Relaxed structures from a DFT study of one Rh atom on free-standing monolayer 1H-MoS2 with a 21.8° tilt boundary of pentagons and heptagons, with Mo-Mo bonds

They can include metastable forms and reference structures, such as a clean host or a free molecule. Learned potentials proposed many of the starting structures, and made any amorphous part.

A slab (Mo40RhS80, net moment 1 μB), relaxed in r2SCAN+rVV10:
121
Lattice="16.932 0 0 0 20.971 0 0 0 17" pbc="T T F"
S 4.816 9.436 6.811
S 13.28 9.449 6.797
S 4.818 11.533 6.813
S 13.281 11.523 6.798
S 3.634 1.435 6.889
S 12.119 1.445 6.882
S 9.01 2.291 6.885
S 6.1 3.31 6.927
S 2.981 4.42 6.937
S 11.471 4.425 6.934
S 8.449 5.48 6.892
S 16.92 5.474 6.946
S 5.451 6.463 6.892
S 13.938 6.504 6.942
S 2.384 7.424 6.876
S 10.854 7.43 6.864
S 7.874 8.713 6.932
S 16.356 8.69 6.946
S 1.888 10.486 6.9
S 10.37 10.487 6.876
S 7.876 12.262 6.932
S 16.357 12.282 6.947
S 2.385 13.547 6.879
S 10.856 13.543 6.867
S 5.452 14.506 6.896
S 13.939 14.467 6.945
S 8.45 15.492 6.896
S 16.921 15.497 6.95
S 2.982 16.55 6.94
S 11.472 16.546 6.937
S 6.101 17.66 6.93
S 9.011 18.68 6.888
S 3.634 19.534 6.891
S 12.12 19.525 6.884
S 6.563 -0.001 6.971
S 0.533 2.31 7.019
S 14.568 3.334 6.978
S 14.569 17.636 6.981
S 0.533 18.66 7.021
S 15.085 -0.001 7.132
Mo 9.061 7.215 8.449
Mo 6.081 8.19 8.447
Mo 8.62 10.488 8.446
Mo 6.084 12.777 8.449
Mo 4.674 0 8.511
Mo 13.106 0 8.514
Mo 10.391 1.169 8.467
Mo 7.25 1.829 8.464
Mo 4.282 3.1 8.477
Mo 12.734 3.117 8.501
Mo 1.178 4.121 8.517
Mo 9.625 4.1 8.462
Mo 6.674 5.091 8.451
Mo 15.134 5.112 8.508
Mo 3.628 6.128 8.469
Mo 12.08 6.144 8.472
Mo 0.607 7.219 8.485
Mo 14.591 8.262 8.475
Mo 3.004 9.07 8.46
Mo 11.466 9.077 8.457
Mo 0.113 10.486 8.471
Mo 3.006 11.9 8.462
Mo 11.467 11.894 8.459
Mo 14.592 12.709 8.477
Mo 0.608 13.752 8.488
Mo 9.063 13.758 8.452
Mo 3.629 14.842 8.472
Mo 12.081 14.828 8.475
Mo 6.675 15.88 8.455
Mo 15.136 15.859 8.511
Mo 1.179 16.849 8.52
Mo 9.626 16.871 8.465
Mo 4.283 17.87 8.48
Mo 12.734 17.854 8.504
Mo 7.25 19.142 8.466
Mo 10.392 19.802 8.469
Mo 1.986 1.232 8.571
Mo 15.647 1.929 8.616
Mo 15.647 19.041 8.619
Mo 1.986 19.738 8.573
Rh 0.251 0 9.899
S 6.61 0.001 9.983
S 9.004 2.302 10.037
S 6.123 3.329 9.995
S 3.025 4.444 10.034
S 11.439 4.446 10.021
S 8.442 5.491 10.011
S 5.469 6.474 10.015
S 13.915 6.532 10.027
S 7.872 8.716 9.96
S 16.351 8.706 10.006
S 1.899 10.485 10.028
S 10.357 10.485 10.028
S 7.875 12.257 9.962
S 16.352 12.264 10.008
S 13.916 14.438 10.03
S 5.471 14.495 10.017
S 8.444 15.481 10.015
S 3.026 16.526 10.037
S 11.44 16.525 10.024
S 6.124 17.642 9.998
S 9.005 18.671 10.04
S 3.705 1.485 10.133
S 12.057 1.456 10.102
S 14.503 3.405 10.098
S 16.919 5.51 10.063
S 2.405 7.438 10.066
S 10.835 7.441 10.052
S 4.829 9.435 10.091
S 13.263 9.449 10.137
S 4.832 11.531 10.092
S 13.264 11.521 10.138
S 2.406 13.531 10.068
S 10.837 13.53 10.055
S 16.92 15.461 10.067
S 14.504 17.567 10.101
S 3.706 19.487 10.135
S 12.058 19.516 10.104
S 14.882 0.001 10.162
S 0.533 2.359 10.201
S 0.533 18.612 10.203

A slab (Mo40RhS80, net moment 3 μB), relaxed in r2SCAN+rVV10:
121
Lattice="16.932 0 0 0 20.971 0 0 0 17" pbc="T T F"
S 4.815 9.435 6.813
S 13.28 9.449 6.798
S 4.818 11.532 6.814
S 13.28 11.523 6.799
S 3.634 1.436 6.889
S 12.119 1.445 6.882
S 9.01 2.291 6.885
S 6.1 3.311 6.928
S 2.981 4.42 6.938
S 11.471 4.426 6.935
S 8.449 5.48 6.894
S 16.92 5.474 6.947
S 5.451 6.464 6.894
S 13.938 6.505 6.943
S 2.384 7.424 6.878
S 10.854 7.43 6.865
S 7.874 8.713 6.933
S 16.356 8.69 6.947
S 1.888 10.486 6.901
S 10.37 10.486 6.878
S 7.876 12.261 6.933
S 16.356 12.281 6.948
S 2.385 13.546 6.88
S 10.856 13.542 6.867
S 5.452 14.505 6.896
S 13.939 14.466 6.945
S 8.45 15.492 6.895
S 16.921 15.496 6.949
S 2.982 16.549 6.94
S 11.472 16.545 6.937
S 6.101 17.659 6.93
S 9.011 18.68 6.887
S 3.634 19.534 6.89
S 12.119 19.525 6.883
S 6.563 -0.001 6.971
S 0.533 2.311 7.019
S 14.568 3.335 6.978
S 14.569 17.636 6.98
S 0.534 18.659 7.02
S 15.086 -0.001 7.131
Mo 6.081 8.19 8.448
Mo 8.62 10.488 8.447
Mo 6.084 12.777 8.449
Mo 4.675 0 8.51
Mo 13.106 0 8.512
Mo 10.392 1.17 8.467
Mo 7.25 1.829 8.464
Mo 4.282 3.1 8.477
Mo 12.734 3.117 8.501
Mo 1.178 4.122 8.518
Mo 9.625 4.1 8.462
Mo 6.674 5.091 8.452
Mo 15.134 5.112 8.509
Mo 3.628 6.128 8.47
Mo 12.08 6.144 8.473
Mo 0.607 7.219 8.487
Mo 9.061 7.215 8.451
Mo 14.591 8.262 8.476
Mo 3.004 9.07 8.462
Mo 11.466 9.077 8.459
Mo 0.113 10.486 8.472
Mo 3.005 11.9 8.463
Mo 11.467 11.894 8.46
Mo 14.592 12.709 8.478
Mo 0.608 13.751 8.488
Mo 9.063 13.757 8.452
Mo 3.629 14.842 8.472
Mo 12.081 14.827 8.475
Mo 6.675 15.88 8.454
Mo 15.136 15.859 8.511
Mo 1.179 16.848 8.52
Mo 9.626 16.871 8.464
Mo 4.283 17.87 8.479
Mo 12.735 17.854 8.503
Mo 7.25 19.141 8.465
Mo 10.392 19.802 8.468
Mo 1.986 1.232 8.571
Mo 15.647 1.929 8.616
Mo 15.647 19.041 8.617
Mo 1.987 19.738 8.572
Rh 0.252 0 9.899
S 6.61 0 9.982
S 9.004 2.301 10.037
S 6.123 3.328 9.996
S 3.025 4.444 10.035
S 11.439 4.446 10.022
S 8.443 5.491 10.012
S 5.469 6.473 10.016
S 13.915 6.532 10.028
S 7.872 8.716 9.961
S 16.351 8.706 10.008
S 1.899 10.485 10.029
S 10.357 10.485 10.029
S 7.875 12.257 9.963
S 16.352 12.264 10.009
S 13.916 14.439 10.03
S 5.471 14.495 10.017
S 8.443 15.481 10.014
S 3.026 16.526 10.037
S 11.44 16.526 10.024
S 6.124 17.642 9.998
S 9.005 18.671 10.039
S 3.705 1.484 10.133
S 12.058 1.456 10.102
S 14.503 3.404 10.098
S 16.919 5.51 10.064
S 2.404 7.438 10.067
S 10.835 7.441 10.054
S 4.829 9.436 10.092
S 13.263 9.449 10.138
S 4.831 11.531 10.093
S 13.264 11.521 10.139
S 2.406 13.531 10.068
S 10.837 13.53 10.055
S 16.92 15.461 10.066
S 14.504 17.567 10.1
S 3.706 19.486 10.134
S 12.058 19.516 10.103
S 14.882 0 10.161
S 0.533 2.359 10.2
S 0.533 18.611 10.202
